Relaxed crystal structures

Al2Ge2O7 (C2/m), relaxed in HSE06:
{"group": "C2/m", "cell": {"a": 5.947, "b": 8.305, "c": 4.854, "beta": 101.92}, "sites": [["Al", "4g", 0, 0.3114, 0], ["Ge", "4i", 0.2506, 0, 0.389], ["O", "2c", 0, 0, 0.5], ["O", "4i", 0.4305, 0, 0.7403], ["O", "8j", 0.2334, 0.1791, 0.1945]]}

Al2Ge2O7 (C2/m), relaxed in HSE06:
{"group": "C2/m", "cell": {"a": 9.48, "b": 3.651, "c": 6.2, "beta": 95.25}, "sites": [["Al", "4i", 0.1914, 0, 0.1509], ["Ge", "4i", 0.4163, 0.5, 0.3022], ["O", "2a", 0, 0, 0], ["O", "4i", 0.2374, 0.5, 0.1377], ["O", "4i", 0.3792, 0, 0.2809], ["O", "4i", 0.603, 0.5, 0.3972]]}
